Relaxed structures: Im-3m Ta(100) on Fm-3m CaF2(111)

6 cells of Ta(100) on 5 of CaF2(111), with [010] along [1-21]; the film is strained by +0.9% and −2.9% in the plane and +1.6% along its normal. The learned potential PET-MAD placed the film on the substrate, for up to three pairs of terminations. DFT then relaxed up to 6 Å on each side of the interface, with the rest of the substrate held and the rest of the film rigid, and the same atoms of each slab alone.

The interface (Ca30F60Ta42), relaxed in r2SCAN+rVV10:
132
Lattice="0 6.6465 0 -9.5934 -3.3233 0 0 0 43.2" pbc="T T F"
F -9.589 -3.321 6.974
F -7.67 0.002 6.974
F -3.833 0.002 6.974
F -5.752 3.325 6.974
F -1.914 3.325 6.974
Ca -7.673 -2.217 7.783
Ca -9.591 1.106 7.783
Ca -5.754 1.106 7.783
Ca -1.917 1.106 7.783
Ca -3.835 4.429 7.783
F -9.589 -1.108 8.574
F -5.752 -1.108 8.574
F -7.67 2.216 8.574
F -3.833 2.216 8.574
F -1.914 5.539 8.574
F -7.674 -2.216 10.116
F -5.756 1.107 10.116
F -1.918 1.107 10.116
F -3.837 4.43 10.116
F 0 4.43 10.116
Ca -5.76 -1.108 10.9
Ca -7.678 2.215 10.9
Ca -3.841 2.215 10.9
Ca -0.004 2.215 10.9
Ca -1.922 5.538 10.9
F -7.675 -0.002 11.688
F -3.837 -0.002 11.688
F -5.756 3.322 11.688
F -1.919 3.322 11.688
F 0 6.645 11.688
F -5.756 -1.108 13.26
F -7.675 2.215 13.26
F -3.837 2.216 13.26
F 0 2.215 13.26
F -1.919 5.539 13.26
Ca -7.675 0 14.043
Ca -3.837 0 14.043
Ca 0 0 14.043
Ca -5.756 3.323 14.043
Ca -1.919 3.323 14.043
F -7.675 -2.216 14.826
F -5.756 1.108 14.826
F -1.919 1.108 14.826
F -3.837 4.431 14.826
F 0 4.431 14.826
F -7.675 0 16.393
F -3.837 0 16.393
F 0 0 16.393
F -5.756 3.323 16.393
F -1.919 3.323 16.393
Ca -7.675 -2.216 17.176
Ca -5.756 1.108 17.176
Ca -1.919 1.108 17.176
Ca -3.837 4.431 17.176
Ca 0 4.431 17.176
F -5.756 -1.108 17.959
F -7.675 2.215 17.959
F -3.837 2.216 17.959
F 0 2.215 17.959
F -1.919 5.539 17.959
F -7.68 -2.205 19.525
F -5.768 1.106 19.527
F -1.912 1.118 19.524
F -3.825 4.429 19.527
F 0.001 4.431 19.526
Ca -5.763 -1.102 20.294
Ca -7.684 2.221 20.318
Ca -3.829 2.221 20.294
Ca 0.001 2.216 20.318
Ca -1.909 5.545 20.319
F -7.698 0.006 21.124
F -3.835 0.002 21.061
F 0 0.014 21.092
F -5.757 3.324 21.059
F -1.893 3.33 21.123
F -5.742 -1.105 22.608
F -3.846 2.222 22.609
F -9.592 -1.161 22.727
F -7.69 2.27 22.663
F -1.903 5.59 22.664
Ca -3.892 -0.01 23.397
Ca -5.701 3.313 23.393
Ca -7.692 -0.014 23.48
Ca -1.897 3.309 23.481
Ca -0.001 6.644 23.491
F -9.589 1.121 24.183
F -5.83 1.14 24.161
F -3.76 4.463 24.174
F -7.422 -2.141 24.302
F -2.167 1.181 24.304
Ta -6.541 -2.06 26.426
Ta -9.59 1.289 26.42
Ta -6.213 1.285 26.386
Ta -3.044 1.261 26.432
Ta -3.345 4.616 26.392
Ta -9.581 -2.096 26.668
Ta -4.788 -0.383 27.948
Ta -7.949 -0.333 27.937
Ta -4.785 2.943 27.944
Ta -1.623 2.988 27.936
Ta -1.621 -0.439 27.981
Ta -7.947 2.881 27.972
Ta -9.581 -2.04 29.626
Ta -9.584 1.271 29.627
Ta -6.37 1.277 29.64
Ta -3.202 4.601 29.639
Ta -6.386 -2.041 29.651
Ta -3.184 1.283 29.65
Ta -7.984 -0.382 31.327
Ta -4.786 -0.382 31.327
Ta -1.588 -0.382 31.327
Ta -7.984 2.941 31.327
Ta -4.786 2.941 31.327
Ta -1.588 2.941 31.327
Ta -9.585 -2.046 33.025
Ta -6.387 -2.046 33.025
Ta -9.585 1.278 33.025
Ta -6.387 1.278 33.025
Ta -3.189 1.278 33.025
Ta -3.189 4.601 33.025
Ta -7.988 -0.384 34.707
Ta -4.79 -0.384 34.707
Ta -1.592 -0.384 34.707
Ta -7.988 2.939 34.707
Ta -4.79 2.939 34.707
Ta -1.592 2.939 34.707
Ta -9.588 -2.044 36.181
Ta -6.39 -2.044 36.181
Ta -9.588 1.28 36.181
Ta -6.39 1.279 36.181
Ta -3.192 1.279 36.181
Ta -3.192 4.603 36.181

The strained slab of Im-3m Ta(100) alone (Ta42), relaxed in r2SCAN+rVV10:
42
Lattice="0 6.6465 0 -9.5934 -3.3233 0 0 0 23.04" pbc="T T F"
Ta -9.575 -1.981 6.668
Ta -6.377 -1.981 6.668
Ta -9.575 1.342 6.668
Ta -6.377 1.342 6.668
Ta -3.179 1.342 6.668
Ta -3.179 4.665 6.668
Ta -7.975 -0.32 8.151
Ta -4.777 -0.32 8.151
Ta -1.58 -0.32 8.151
Ta -7.975 3.003 8.151
Ta -4.777 3.003 8.151
Ta -1.58 3.003 8.151
Ta -9.573 -1.982 9.812
Ta -6.375 -1.982 9.812
Ta -9.573 1.341 9.812
Ta -6.375 1.341 9.812
Ta -3.178 1.341 9.812
Ta -3.178 4.664 9.812
Ta -7.974 -0.321 11.517
Ta -4.776 -0.321 11.517
Ta -1.579 -0.321 11.517
Ta -7.974 3.003 11.517
Ta -4.776 3.003 11.517
Ta -1.579 3.003 11.517
Ta -9.575 -1.984 13.214
Ta -6.377 -1.984 13.214
Ta -9.575 1.339 13.214
Ta -6.377 1.339 13.214
Ta -3.18 1.339 13.214
Ta -3.18 4.662 13.214
Ta -7.978 -0.322 14.897
Ta -4.78 -0.322 14.897
Ta -1.582 -0.322 14.897
Ta -7.978 3.001 14.897
Ta -4.78 3.001 14.897
Ta -1.582 3.001 14.897
Ta -9.578 -1.982 16.371
Ta -6.38 -1.982 16.371
Ta -9.578 1.341 16.371
Ta -6.38 1.341 16.371
Ta -3.183 1.341 16.371
Ta -3.183 4.664 16.371
